Relaxed structures from a DFT study of these cases:
- the reaction Al* + CO(g) → Al(CO)* at a top Al atom (originally bonded to 5 F) on α-AlF3(01-12) at its fivefold site
- the reaction Al(CO)* + 3 F* → Al vacancy + AlF3(CO)(g) at a top Al atom (originally bonded to 5 F) on α-AlF3(01-12) at its fivefold site
- the reaction Al* + 3 F* → Al vacancy + AlF3(g) at a top Al atom (originally bonded to 5 F) on α-AlF3(01-12) at its fivefold site
- the reaction Al* + 3 F* + CO(g) → Al vacancy + AlF3(CO)(g) at a top Al atom (originally bonded to 5 F) on α-AlF3(01-12) at its fivefold site
- the vacancy left by removing a top Al atom (originally bonded to 5 F) and 3 F on α-AlF3(01-12) at its fivefold site
- the etch reaction AlF3(s) + CO(g) → AlF3(CO)(g) of bulk AlF3 (R-3c)
- a top Al atom (originally bonded to 5 F) carrying 1 CO on α-AlF3(01-12) at its fivefold site

They can include metastable forms and reference structures, such as a clean host or a free molecule. Learned potentials proposed many of the starting structures, and made any amorphous part.

A slab (Al48CF144O), relaxed in r2SCAN+rVV10 with the first 56 atoms held:
194
Lattice="13.872 0 0 0.5614 13.8607 0 0 0 30" pbc="T T F"
F 6.68 0.451 6
F 13.616 0.451 6.001
F 3.353 3.916 6
F 10.285 3.914 6.001
F 6.958 7.379 6.001
F 13.898 7.383 6
F 3.633 10.847 6
F 10.57 10.849 6
F 1.965 0.369 7.363
F 8.901 0.369 7.363
F 3.991 1.794 7.396
F 10.927 1.794 7.397
F 5.574 3.834 7.363
F 12.509 3.834 7.362
F 0.663 5.26 7.395
F 7.6 5.259 7.396
F 2.246 7.3 7.363
F 9.181 7.299 7.362
F 4.272 8.725 7.396
F 11.207 8.725 7.395
F 5.854 10.765 7.363
F 12.791 10.765 7.363
F 0.944 12.19 7.396
F 7.88 12.19 7.396
Al 0.153 0.141 7.579
Al 7.089 0.141 7.579
Al 3.762 3.606 7.579
Al 10.697 3.606 7.58
Al 0.434 7.072 7.579
Al 7.37 7.071 7.579
Al 4.042 10.536 7.579
Al 10.978 10.537 7.579
Al 3.605 0.18 7.966
Al 10.541 0.18 7.967
Al 0.277 3.646 7.966
Al 7.214 3.645 7.967
Al 3.886 7.111 7.966
Al 10.822 7.111 7.965
Al 0.559 10.576 7.966
Al 7.494 10.576 7.966
F 6.93 1.913 8.076
F 13.866 1.913 8.076
F 2.002 3.298 8.083
F 8.938 3.297 8.086
F 3.603 5.378 8.076
F 10.539 5.378 8.075
F 5.611 6.763 8.085
F 12.546 6.763 8.082
F 7.211 8.843 8.075
F 14.147 8.843 8.077
F 2.283 10.227 8.084
F 9.219 10.228 8.083
F 3.883 12.308 8.076
F 10.819 12.308 8.077
F 5.891 13.693 8.084
F 12.827 13.693 8.084
F 4.143 3.339 9.422
F 11.063 3.353 9.448
F 0.813 6.804 9.422
F 7.747 6.807 9.424
F 4.421 10.27 9.424
F 11.355 10.266 9.421
F 1.096 13.73 9.419
F 8.027 13.734 9.423
F 3.294 0.604 9.616
F 10.225 0.602 9.613
F 6.912 4.071 9.618
F 13.841 4.072 9.613
F 3.573 7.535 9.615
F 10.51 7.524 9.617
F 7.181 10.999 9.615
F 14.117 10.999 9.615
F 5.458 0.599 10.88
F 12.395 0.589 10.871
F 0.679 2.011 10.87
F 7.604 2.016 10.883
F 2.136 4.066 10.867
F 9.071 4.063 10.925
F 4.277 5.483 10.884
F 11.213 5.477 10.921
F 5.736 7.532 10.877
F 12.675 7.525 10.874
F 0.947 8.945 10.882
F 7.882 8.948 10.883
F 2.41 10.992 10.879
F 9.345 10.994 10.881
F 4.557 12.412 10.883
F 11.492 12.405 10.867
Al 0.275 0.275 11.133
Al 7.21 0.277 11.139
Al 3.883 3.742 11.139
Al 0.552 7.203 11.138
Al 7.489 7.208 11.142
Al 4.162 10.673 11.14
Al 11.097 10.67 11.138
Al 10.824 3.736 11.196
Al 10.68 0.272 11.343
Al 0.424 3.741 11.343
Al 0.696 10.673 11.35
Al 3.744 0.281 11.351
Al 7.353 3.747 11.356
Al 4.024 7.212 11.35
Al 10.96 7.209 11.354
Al 7.632 10.676 11.352
F 3.493 2.044 11.614
F 10.433 2.024 11.62
F 5.596 3.421 11.606
F 12.554 3.402 11.609
F 7.097 5.512 11.615
F 14.045 5.504 11.616
F 2.271 6.887 11.611
F 9.204 6.892 11.616
F 3.774 8.975 11.615
F 10.709 8.976 11.608
F 5.878 10.352 11.613
F 12.815 10.351 11.612
F 7.38 12.439 11.614
F 14.322 12.437 11.613
F 2.553 13.814 11.611
F 9.487 13.809 11.608
F 6.907 0.741 12.877
F 13.839 0.743 12.867
F 3.577 4.205 12.88
F 10.554 4.16 12.94
F 7.175 7.676 12.879
F 14.117 7.668 12.875
F 3.856 11.138 12.878
F 10.793 11.14 12.878
F 4.134 0.009 13.071
F 0.857 3.468 13.054
F 7.706 3.472 13.076
F 4.415 6.941 13.07
F 11.359 6.972 13.069
F 1.088 10.398 13.069
F 8.018 10.403 13.072
F 11.629 13.816 13.055
F 11.23 2.095 14.311
F 12.706 4.112 14.32
F 2.121 0.636 14.418
F 9.058 0.62 14.435
F 4.254 2.145 14.414
F 0.957 5.616 14.436
F 7.866 5.614 14.423
F 2.398 7.578 14.406
F 9.33 7.582 14.413
F 4.546 9.076 14.413
F 11.488 9.086 14.429
F 6.006 11.029 14.431
F 12.946 11.041 14.413
F 1.234 12.535 14.395
F 8.151 12.537 14.404
Al 0.382 0.409 14.51
Al 7.311 0.413 14.525
Al 3.976 3.882 14.532
F 5.719 4.097 14.459
Al 0.657 7.353 14.524
Al 7.59 7.35 14.526
Al 4.263 10.812 14.527
Al 11.204 10.821 14.527
Al 10.975 3.834 14.648
Al 3.884 0.397 14.913
Al 10.836 0.398 14.875
Al 0.552 3.863 14.876
Al 7.496 3.858 14.913
Al 4.16 7.332 14.909
Al 11.096 7.332 14.902
Al 0.838 10.796 14.908
Al 7.774 10.795 14.915
F 5.681 0.087 15.095
F 12.633 0.071 15.086
F 0.243 2.057 15.111
F 7.177 2.052 15.137
F 9.272 3.525 15.054
F 2.348 3.565 15.12
F 3.846 5.533 15.124
F 10.785 5.552 15.085
F 5.959 7.031 15.101
F 12.905 7.026 15.099
F 0.528 8.998 15.132
F 7.463 8.997 15.138
F 2.637 10.487 15.099
F 9.575 10.497 15.095
F 4.134 12.458 15.13
F 11.08 12.466 15.151
F 3.594 0.814 16.495
F 10.593 0.894 16.455
F 0.18 4.239 16.464
F 7.24 4.268 16.506
F 3.856 7.744 16.49
F 10.809 7.735 16.492
F 0.546 11.227 16.486
F 7.499 11.226 16.496
C 11.402 3.48 16.77
O 11.523 3.379 17.874
